Relaxed crystal structures

In2Se2S (R3m), relaxed in r2SCAN+rVV10:
{"group": "R3m", "cell": {"a": 3.993, "c": 28.764}, "sites": [["Se", "3a", 0, 0, 0], ["In", "3a", 0, 0, 0.3759], ["S", "3a", 0, 0, 0.4598], ["In", "3a", 0, 0, 0.8465], ["Se", "3a", 0, 0, 0.2268]]}

In2Se2S (R-3m), relaxed in r2SCAN+rVV10:
{"group": "R-3m", "cell": {"a": 3.905, "c": 27.794}, "sites": [["S", "3a", 0, 0, 0], ["In", "6c", 0, 0, 0.3965], ["Se", "6c", 0, 0, 0.2215]]}

Hg5In2S8 (I-4m2), relaxed in r2SCAN+rVV10:
{"group": "I-4m2", "cell": {"a": 8.158, "c": 11.406}, "sites": [["Hg", "2b", 0, 0, 0.5], ["Hg", "8h", 0.2767, 0.7767, 0.25], ["In", "4f", 0, 0.5, 1.0025], ["S", "8i", 0.235, 0, 0.1036], ["S", "8i", 0.2529, 0, 0.6312]]}

Hg7In2Se8S2 (P-4), relaxed in r2SCAN+rVV10:
{"group": "P-4", "cell": {"a": 5.908, "c": 29.934}, "sites": [["In", "1a", 0, 0, 0], ["In", "1c", 0.5, 0.5, 0], ["Hg", "2g", 0, 0.5, 0.0917], ["In", "2e", 0, 0, 0.1827], ["Hg", "2f", 0.5, 0.5, 0.177], ["Hg", "2g", 0, 0.5, 0.3191], ["Hg", "2g", 0, 0.5, 0.7417], ["Hg", "2e", 0, 0, 0.3933], ["Hg", "2f", 0.5, 0.5, 0.3952], ["Hg", "2g", 0, 0.5, 0.5321], ["S", "4h", 0.2652, 0.2359, 0.0462], ["Se", "4h", 0.2782, 0.7961, 0.1304], ["Se", "4h", 0.2073, 0.2872, 0.2372], ["Se", "4h", 0.2934, 0.7888, 0.3393], ["Se", "4h", 0.2064, 0.2902, 0.4493]]}

HgIn2Se3S (R-3m), relaxed in r2SCAN+rVV10:
{"group": "R-3m", "cell": {"a": 7.966, "c": 19.559}, "sites": [["Hg", "6c", 0, 0, 0.1364], ["In", "3b", 0, 0, 0.5], ["In", "9e", 0.5, 0, 0], ["S", "6c", 0, 0, 0.2652], ["Se", "18h", 0.1769, 0.8231, 0.0811]]}

CdIn2Se3S (R-3m), relaxed in r2SCAN+rVV10:
{"group": "R-3m", "cell": {"a": 7.953, "c": 19.498}, "sites": [["Cd", "6c", 0, 0, 0.1351], ["In", "3b", 0, 0, 0.5], ["In", "9e", 0.5, 0, 0], ["S", "6c", 0, 0, 0.2645], ["Se", "18h", 0.1763, 0.8237, 0.0813]]}

In3AsS3 (R-3m), relaxed in r2SCAN+rVV10:
{"group": "R-3m", "cell": {"a": 7.739, "c": 19.451}, "sites": [["In", "6c", 0, 0, 0.132], ["In", "3b", 0, 0, 0.5], ["In", "9e", 0.5, 0, 0], ["As", "6c", 0, 0, 0.2656], ["S", "18h", 0.1747, 0.8253, 0.085]]}

HgIn2Se3S (R-3m), no spin, relaxed in r2SCAN+rVV10:
{"group": "R-3m", "cell": {"a": 7.966, "c": 19.559}, "sites": [["Hg", "6c", 0, 0, 0.3636], ["In", "3a", 0, 0, 0], ["In", "9d", 0.5, 0, 0.5], ["Se", "18h", 0.1564, 0.8436, 0.0856], ["S", "6c", 0, 0, 0.2348]]}
